Relaxed structures: amorphous Sn15Te85

A learned potential made each cell by melting and quenching, and DFT then relaxed it at 0 K.

A cell of the glass, with its volume free (Sn15Te85), relaxed in r2SCAN+rVV10:
100
Lattice="15.2488 0 0 0 15.2488 0 0 0 15.2488" pbc="T T T"
Te 1.636 2.521 0.052
Te 1.357 6.745 0.348
Te 14.202 5.28 0.354
Te 8.815 3.892 0.468
Te 13.362 12.28 0.728
Sn 0.364 14.13 1.265
Te 11.571 3.59 1.588
Te 2.863 0.654 1.784
Te 3.568 4.581 1.836
Te 0.339 8.933 1.888
Te 8.332 8.331 1.961
Te 7.603 14.34 1.996
Te 9.6 12.382 2.148
Te 5.829 7.101 2.18
Sn 13.016 7.537 2.309
Te 3.956 9.228 2.255
Te 5.494 2.594 2.49
Te 1.998 12.052 2.583
Te 4.614 13.273 2.741
Te 7.655 4.342 3.055
Te 11.078 5.61 3.485
Te 14.733 0.275 3.602
Sn 14.416 3.542 3.602
Te 11.948 0.442 3.738
Te 11.894 9.768 3.879
Te 14.339 10.987 3.963
Te 8.436 0.708 4.192
Te 2.12 3.81 4.16
Te 6.328 10.595 4.297
Te 14.13 6.324 4.8
Te 1.664 6.797 4.941
Te 5.244 8.253 5.466
Te 1.325 9.692 5.518
Te 9.047 7.251 5.586
Te 4.725 13.183 5.575
Te 5.602 5.056 5.706
Te 8.734 10.951 5.788
Te 2.826 15.228 5.927
Sn 9.056 13.832 6.022
Te 11.846 13.995 6.039
Te 9.735 2.97 6.067
Te 13.822 2.667 6.328
Te 0.809 13.48 6.67
Te 4.783 2.645 6.779
Te 11.279 8.191 7.055
Te 1.032 3.174 7.412
Sn 7.97 5.062 7.388
Te 1.119 6.104 8.139
Te 4.847 8.821 8.147
Te 13.284 10.67 8.197
Te 1.152 9.339 8.32
Te 10.614 1.68 8.382
Te 8.268 14.615 8.596
Te 12.009 6.132 8.733
Te 6.183 12.699 8.703
Sn 9.437 10.067 8.837
Te 11.19 12.404 8.829
Sn 4.196 5.923 8.875
Te 2.212 12.52 8.97
Te 14.125 14.785 9.036
Te 6.577 2.998 9.083
Te 7.406 7.437 9.182
Te 3.239 15.042 9.565
Sn 0.788 1.484 10.009
Te 9.253 3.241 10.293
Te 7.331 11.038 10.527
Sn 9.886 6.539 10.639
Sn 13.396 9.08 10.64
Te 3.211 3.21 10.782
Te 0.045 5.695 10.926
Te 12.366 0.45 11.016
Te 13.908 3.175 11.185
Te 10.588 9.298 11.417
Te 6.24 0.546 11.459
Te 1.579 9.174 11.462
Te 3.788 7.293 11.551
Te 3.529 11.218 11.827
Te 14.421 11.626 11.777
Te 6.72 5.054 12.175
Te 1.578 14.942 12.24
Sn 2.255 5.106 12.756
Te 11.162 5.314 12.906
Te 6.057 12.801 12.962
Sn 3.961 1.475 13.139
Te 10.175 1.905 13.165
Te 8.314 14.998 13.156
Te 7.212 7.549 13.304
Te 12.668 13.834 13.306
Sn 13.385 7.131 13.425
Te 14.971 0.748 14.249
Te 5.807 3.678 14.439
Te 14.84 10.483 14.38
Sn 2.284 12.289 14.459
Te 3.873 9.86 14.73
Te 9.544 11.889 14.71
Te 6.945 10.772 14.812
Sn 9.347 6.766 14.964
Te 4.57 14.302 14.993
Te 11.374 0.414 15.225
Te 11.548 8.619 15.181

A cell of the glass, with its volume free (Sn15Te85), relaxed in r2SCAN+rVV10:
100
Lattice="15.2279 0 0 0 15.2279 0 0 0 15.2279" pbc="T T T"
Te 6.226 11.067 0.005
Te 1.884 10.735 0.071
Te 7.997 8.92 0.411
Te 4.156 14.866 0.729
Te 11.667 7.556 0.84
Te 15.108 13.196 0.946
Te 8.816 12.436 1.044
Te 0.54 8.595 1.598
Te 6.82 0.008 1.744
Te 4.005 3.539 1.917
Te 13.862 4.13 2.201
Sn 4.075 11.346 2.23
Te 6.65 2.8 2.337
Te 11.357 13.163 2.352
Te 10.058 5.425 2.464
Te 1.07 1.844 2.602
Te 11.562 9.437 2.909
Te 10.019 2.079 3.057
Te 4.489 8.62 3.095
Te 2.769 14.862 3.167
Te 13.917 0.492 3.401
Te 14.448 6.533 3.466
Te 7.473 5.601 3.615
Te 8.128 11.455 3.798
Sn 7.419 8.523 3.877
Te 14.748 10.585 3.864
Te 5.702 12.583 4.309
Te 1.856 5.896 4.389
Te 10.555 14.879 4.375
Te 1.945 11.676 4.6
Te 10.337 7.96 4.941
Te 13.735 2.736 5.143
Te 3.9 2.848 5.196
Te 11.01 3.413 5.364
Te 4.869 5.433 5.779
Sn 3.67 9.586 5.777
Te 6.049 1.259 6.1
Te 11.006 10.774 6.182
Te 1.589 7.669 6.479
Te 6.405 8.304 6.599
Sn 13.681 9.541 6.814
Sn 7.487 3.952 6.908
Te 13.69 5.416 7.126
Te 11.728 13.354 7.332
Te 7.22 11.304 7.404
Te 7.949 14.08 7.357
Te 8.719 6.842 7.792
Te 0.692 0.125 7.935
Te 1.989 2.658 7.899
Te 3.596 13.572 7.998
Te 9.904 2.506 8.165
Te 14.239 12.117 8.204
Te 13.254 1.047 8.42
Sn 11.2 5.419 8.603
Sn 9.54 9.814 8.656
Te 3.952 5.532 8.758
Sn 4.75 0.957 8.877
Sn 14.725 3.685 9.244
Te 1.323 10.434 9.177
Te 12.304 8.348 9.388
Te 6.053 3.826 9.559
Te 4.93 9.234 9.679
Te 0.625 6.307 9.926
Sn 5.59 12.113 9.912
Te 10.289 12.569 9.855
Te 7.26 14.86 9.964
Sn 1.925 13.439 10.463
Te 8.693 2.308 10.82
Sn 12.739 11.217 10.834
Te 12.339 4.417 11.07
Te 7.794 8.968 11.304
Sn 12.673 0.959 11.356
Te 2.892 5.931 11.516
Te 3.226 0.809 11.636
Te 9.373 4.947 11.695
Te 0.418 9.776 11.721
Te 0.142 2.011 11.757
Sn 13.698 7.137 11.808
Te 8.12 11.727 11.813
Sn 3.303 9.415 12.004
Te 13.917 13.58 12.126
Te 6.647 6.02 12.192
Te 10.308 8.103 12.447
Te 3.84 12.22 12.425
Te 5.636 0.07 12.935
Te 11.191 10.578 13.388
Te 6.182 2.817 13.494
Te 9.524 14.055 13.828
Te 3.829 3.893 14.283
Te 1.45 14.606 14.361
Te 0.331 2.014 14.594
Te 11.593 2.637 14.572
Te 14.215 4.96 14.684
Te 3.822 8.613 14.684
Te 12.604 13.663 14.718
Te 9.823 4.775 14.836
Te 1.354 6.586 14.78
Te 6.696 6.565 14.961
Te 13.395 9.573 14.952
Te 9.143 1.192 15.197

A cell of the glass, with its volume free (Sn15Te85), relaxed in r2SCAN+rVV10:
100
Lattice="15.1896 0 0 0 15.1896 0 0 0 15.1896" pbc="T T T"
Te 5.49 4.927 0.136
Te 13.416 2.626 0.194
Te 1.657 15.161 0.178
Te 6.093 8.185 0.342
Te 5.624 1.753 0.715
Te 6.442 10.902 0.688
Te 14.308 11.118 0.661
Te 8.921 4.496 1.022
Te 14.253 5.316 1.05
Te 11.246 8.229 1.321
Te 14.652 14.219 1.486
Te 5.043 14.337 1.506
Te 1.825 2.507 1.662
Sn 8.453 1.64 1.928
Te 1.9 5.51 2.167
Te 2.351 8.713 2.386
Te 11.223 11.182 2.559
Te 8 13.914 2.613
Te 11.389 1.829 2.715
Te 8.345 7.81 2.706
Te 4.968 5.491 2.851
Te 10.89 4.545 2.997
Te 2.671 11.356 3.209
Te 5.468 11.156 3.282
Sn 4.449 2.589 3.412
Te 10.641 13.748 3.798
Te 8.871 10.241 3.951
Te 14.447 8.101 4.094
Te 4.013 14.9 4.167
Te 7.255 2.29 4.579
Te 13.944 3.992 4.66
Sn 1.058 5.774 5.036
Te 15.017 1.293 5.17
Te 11.928 7.645 5.257
Te 3.084 8.044 5.349
Sn 6.876 14.657 5.349
Te 6.94 8.266 5.596
Te 0.373 13.463 5.703
Te 2.923 3.541 5.936
Te 8.651 4.78 6.148
Te 4.813 5.516 6.201
Te 11.782 10.349 6.194
Te 0.637 9.237 6.59
Te 12.946 13.492 6.6
Sn 4.245 12.588 6.86
Te 11.097 2.463 7.1
Te 3.396 0.193 7.193
Sn 12.92 5.043 7.249
Te 9.067 7.327 7.318
Te 9.681 14.654 7.34
Sn 13.656 1.151 7.709
Te 5.545 9.514 7.737
Te 8.43 12.148 7.662
Te 0.353 6.624 7.918
Te 7.12 3.998 8.313
Te 2.004 11.435 8.439
Te 6.091 0.665 8.55
Te 13.227 9.742 8.482
Te 15.019 3.608 8.686
Sn 3.793 7.332 9.162
Te 6.034 13.118 9.227
Te 11.085 6.003 9.4
Sn 13.919 12.608 9.354
Te 0.557 15.073 9.536
Sn 9.668 3.157 9.641
Te 8.731 0.266 9.985
Te 7.213 9.532 9.975
Sn 10.347 10.846 10.152
Te 3.002 9.82 10.561
Te 11.605 13.38 10.911
Te 2.245 5.344 11.045
Te 6.116 7.017 11.07
Te 11.891 2.198 11.229
Sn 13.509 4.65 11.156
Te 3.526 13.809 11.201
Te 4.796 4.316 11.422
Te 14.981 9.227 11.355
Te 0.192 11.954 11.897
Te 3.932 1.23 12.008
Te 9.531 6.465 12.036
Te 14.658 0.042 12.098
Te 12.196 9.299 12.13
Te 8.128 3.852 12.387
Te 8.354 11.446 12.372
Te 7.266 0.963 12.775
Te 0.098 2.921 13.042
Te 4.9 12.346 13.174
Te 4.191 8.173 13.334
Sn 12.74 11.972 13.375
Te 11.739 5.787 13.624
Te 0.994 5.673 13.756
Sn 10.66 3.114 13.885
Sn 3.087 3.415 14.274
Te 9.477 0.392 14.427
Te 9.695 9.253 14.366
Te 1.979 9.316 14.672
Te 10.007 12.003 14.756
Te 2.676 12.067 14.776
Te 12.611 14.705 14.814
Te 13.785 8.46 15.172

A cell of the glass, with its volume free (Sn15Te85), relaxed in r2SCAN+rVV10:
100
Lattice="15.1486 0 0 0 15.1486 0 0 0 15.1486" pbc="T T T"
Te 1.416 2.674 0.163
Te 11.459 12.72 0.155
Te 5.122 9.329 0.412
Te 10.518 6.716 0.49
Te 13.649 1.6 0.59
Te 6.691 13.341 0.649
Te 2.367 0.002 0.701
Te 1.925 7.123 1.334
Sn 14.716 14.034 1.447
Sn 4.128 5.36 1.467
Te 6.456 7.005 1.459
Te 9.104 9.216 1.644
Te 12.113 10.444 1.632
Te 8.502 4.327 1.812
Te 14.979 10.683 1.929
Sn 9.315 13.85 1.859
Te 6.453 2.276 2.129
Te 2.894 12.243 2.288
Te 12.8 6.44 2.446
Te 3.307 0.839 3.183
Sn 5.301 13.594 3.322
Te 14.952 2.883 3.586
Te 11.898 14.364 3.581
Te 9.079 11.491 3.794
Te 12.083 3.431 3.921
Te 3.66 3.958 3.912
Te 7.755 0.35 4.007
Te 6.299 10.765 3.973
Te 0.159 5.563 4.134
Te 9.267 4.362 4.532
Te 0.479 14.719 4.554
Te 11.099 7.224 4.724
Te 3.403 9.84 4.923
Te 3.879 6.574 4.959
Te 0.048 8.861 5.149
Sn 2.274 12.473 5.102
Te 12.541 9.596 5.151
Te 11.247 1.185 5.441
Te 6.729 5.948 5.44
Te 13.559 12.941 5.61
Te 8.537 13.387 5.987
Te 4.38 13.941 6.188
Te 6.323 1.783 6.311
Sn 13.186 5.53 6.395
Te 1.759 3.488 6.696
Te 7.646 8.115 6.824
Sn 6.09 11.509 6.955
Sn 13.793 0.489 7.253
Te 10.807 11.725 7.298
Te 0.58 11.761 7.455
Te 15.129 7.484 7.619
Sn 2.835 6.367 7.732
Te 3.712 9.371 7.744
Te 9.743 3.813 7.822
Te 8.43 1.064 7.973
Te 3.813 2.276 8.172
Te 14.39 3.44 8.232
Te 11.13 6.469 8.393
Te 5.518 4.791 8.657
Te 12.638 10.088 8.754
Te 0.732 14.096 8.983
Te 11.734 0.187 9.435
Te 7.132 7.091 9.533
Te 7.992 10.341 9.519
Te 9.451 12.722 9.682
Te 11.639 2.912 9.773
Te 4.719 12.839 9.819
Te 1.221 1.868 10.458
Sn 10.31 8.686 10.457
Te 13.294 11.805 10.88
Te 3.761 8.903 10.966
Te 7.942 2.352 11.065
Te 1.193 10.128 11.104
Te 4.388 4.365 11.248
Te 6.285 0.05 11.285
Te 11.983 5.93 11.303
Te 14.273 7.649 11.324
Te 1.614 5.888 11.388
Sn 2.317 13.03 11.605
Sn 5.748 11.051 11.853
Te 15.046 3.652 12.145
Te 2.949 0.645 12.249
Te 6.409 6.109 12.429
Te 8.1 13.311 12.403
Te 11.368 10.515 12.537
Te 10.588 15.059 12.883
Te 13.418 0.968 13.022
Te 8.957 7.86 13.043
Te 8.025 3.943 13.399
Te 14.83 13.154 13.516
Te 3.974 12.308 13.821
Te 12.012 4.684 14.107
Te 3.213 7.861 14.066
Sn 13.187 8.571 14.096
Te 0.51 10.461 14.218
Sn 7.839 10.276 14.277
Te 4.023 3.523 14.498
Sn 6.685 0.995 14.588
Te 9.63 1.252 15.128
Te 14.453 5.709 15.085

A cell of the glass, with its volume free (Sn15Te85), relaxed in r2SCAN+rVV10:
100
Lattice="15.2177 0 0 0 15.2177 0 0 0 15.2177" pbc="T T T"
Te 12.368 6.741 0.21
Te 11.95 13.468 0.268
Te 8.095 2.017 0.432
Te 10.519 4.594 0.671
Sn 4.963 8.314 0.728
Te 14.13 2.628 0.833
Te 0.922 9.943 0.818
Te 4.641 11.84 0.854
Sn 10.403 0.487 1.182
Te 6.713 5.847 1.291
Sn 2.929 14.116 1.538
Te 2.202 5.629 1.639
Te 10.516 11.553 1.708
Te 3.094 3.069 2.339
Te 8.341 13.654 2.348
Te 7.183 9.389 2.409
Te 15.06 0.25 2.482
Te 6.303 0.547 2.474
Te 11.074 8.087 2.488
Te 14.408 11.507 2.476
Te 3.011 9.89 3.168
Te 9.938 5.599 3.324
Te 14.291 5.336 3.465
Te 11.524 1.576 3.561
Sn 4.9 5.717 3.68
Te 13.687 8.034 3.701
Te 1.065 13.035 3.848
Te 1.144 2.082 4.089
Te 11.987 12.769 4.19
Te 4.618 14.119 4.188
Te 8.805 2.84 4.421
Sn 5.426 11.192 4.502
Te 6.437 8.071 4.751
Sn 9.749 14.844 4.941
Te 1.254 9.045 5.174
Te 9.526 9.212 5.624
Te 13.109 4.125 5.696
Te 6.646 4.332 5.765
Te 1.954 6.449 5.816
Te 13.724 14.289 6.056
Te 4.622 2.33 6.171
Te 11.886 10.641 6.346
Te 7.943 11.714 6.446
Te 9.945 6.463 6.69
Te 6.954 14.537 6.753
Te 2.551 15.155 6.755
Sn 12.959 6.851 6.869
Te 3.771 11.28 7.019
Te 10.246 3.31 7.087
Te 3.964 7.101 7.588
Te 14.684 12.119 7.614
Te 11.44 15.03 7.717
Te 6.401 10.353 8.416
Sn 4.457 13.676 8.367
Te 0.747 0.898 8.609
Te 1.523 3.714 8.758
Te 4.36 3.125 8.897
Te 12.417 2.962 8.973
Te 14.906 9.349 9.147
Te 12.094 9.386 9.138
Sn 12.162 12.395 9.229
Sn 8.662 15.049 9.167
Te 7.589 2.715 9.281
Te 8.909 6.414 9.434
Te 13.438 5.493 9.475
Te 8.786 9.212 9.763
Te 2.322 6.701 9.851
Te 3.276 10.082 10.124
Te 9.415 12.246 10.133
Te 2.515 12.828 10.524
Te 6.164 14.597 10.731
Te 4.427 5.296 11.213
Sn 2.644 0.697 11.286
Te 1.01 3.129 11.648
Sn 11.909 6.71 11.754
Te 6.715 3.216 11.918
Te 13.259 12.545 11.854
Te 6.437 12 12.044
Te 10.215 0.442 12.134
Te 14.489 9.482 12.104
Te 8.082 5.738 12.471
Te 10.415 4.29 12.691
Te 3.295 9.551 12.847
Te 0.73 7.123 12.925
Sn 10.436 12.868 12.886
Te 0.178 15.079 12.942
Te 10.807 9.845 13.091
Sn 7.389 0.385 13.35
Te 13.945 5.219 13.286
Te 6.283 9.042 13.368
Sn 3.673 12.493 13.428
Te 4.211 0.167 13.956
Te 3.243 5.487 14.024
Te 12.181 1.456 14.185
Te 8.96 8.258 14.367
Te 1.176 2.043 14.469
Te 0.907 12.812 14.503
Te 7.777 12.854 14.498
Te 13.433 9.718 14.904
Te 5.362 3.898 15.047

A cell of the glass, with its volume free (Sn15Te85), relaxed in r2SCAN+rVV10:
100
Lattice="15.2321 0 0 0 15.2321 0 0 0 15.2321" pbc="T T T"
Sn 10.589 9.385 0.154
Te 2.722 9.895 0.261
Sn 12.11 13.55 0.447
Te 13.313 10.486 0.458
Te 0.925 7.854 0.554
Te 3.668 13.363 0.647
Te 5.214 3.711 1.104
Te 4.916 6.53 1.119
Te 0.727 1.107 1.319
Te 11.005 5.495 1.386
Te 9.819 11.933 1.566
Te 6.043 9.754 1.719
Te 6.517 14.581 1.769
Te 1.685 3.644 1.976
Te 8.99 0.58 2.455
Sn 7.44 7.25 2.663
Te 10.804 7.893 2.814
Te 14.815 4.927 3.403
Te 3.308 6.774 3.444
Te 13.249 2.478 3.529
Te 3.364 13.348 3.494
Te 12.277 14.82 3.474
Te 14.489 12.857 3.616
Te 9.053 3.995 3.664
Te 1.49 10.824 3.681
Te 6.872 12.357 3.678
Te 6.097 3.418 3.795
Sn 1.192 0.007 3.999
Te 14.655 8.739 3.978
Te 11.043 10.928 3.959
Te 3.217 2.364 4.512
Te 5.425 6.657 5.255
Te 7.936 9.851 5.271
Sn 10.596 13.414 5.336
Te 9.414 6.14 5.371
Te 7.88 14.182 5.565
Te 5.306 9.362 5.975
Te 4.764 0.524 6.065
Te 13.086 9.586 6.118
Te 13.103 5.495 6.241
Te 1.533 7.33 6.3
Sn 12.832 2.654 6.378
Sn 0.736 4.535 6.405
Te 10.244 1.577 6.502
Te 1.988 10.56 6.639
Sn 14.388 12.229 6.688
Te 6.585 2.656 6.88
Te 2.929 13.224 6.851
Te 14.97 0.919 7.031
Te 8.864 4.711 7.725
Te 11.775 13.011 7.817
Sn 4.181 4.137 7.915
Te 9.067 9.106 7.906
Te 3.023 1.474 8.678
Te 5.118 12.139 8.732
Te 11.825 6.148 8.814
Te 7.385 7.108 8.847
Te 2.653 7.097 8.908
Te 6.464 14.511 8.949
Te 10.221 0.81 9.166
Te 14 8.23 9.247
Te 0.318 12.62 9.543
Te 12.977 3.294 9.644
Te 0.275 4.752 9.583
Te 1.428 9.992 9.584
Sn 11.697 10.128 9.633
Te 14.211 0.681 9.825
Te 5.107 8.954 9.852
Te 7.904 2.44 10.003
Te 5.568 4.559 10.508
Te 4.858 0.676 10.846
Te 7.032 10.879 10.78
Sn 1.418 2.313 10.961
Te 13.276 12.051 11.311
Te 10.176 6.223 11.458
Te 9.331 13.611 11.556
Te 15.007 7.397 11.796
Te 10.639 8.902 12.093
Te 9.566 2.95 12.171
Te 3.705 7.765 12.277
Te 2.261 14.797 12.305
Te 3.698 3.636 12.413
Te 12.264 4.817 12.887
Te 13.461 0.908 13.019
Te 5.622 11.745 13.019
Sn 14.344 9.914 13.104
Te 6.409 7.405 13.152
Te 10.925 12.084 13.257
Te 15.171 3.039 13.396
Te 1.577 11.321 13.354
Te 6.307 0.77 13.586
Te 2.109 5.939 13.921
Te 15.115 13.981 13.914
Te 7.603 3.437 14.265
Sn 8.006 13.716 14.292
Sn 7.397 9.861 14.391
Sn 3.41 0.873 14.728
Te 12.961 6.595 14.822
Te 8.56 6.186 15.06
Te 10.129 0.553 15.17
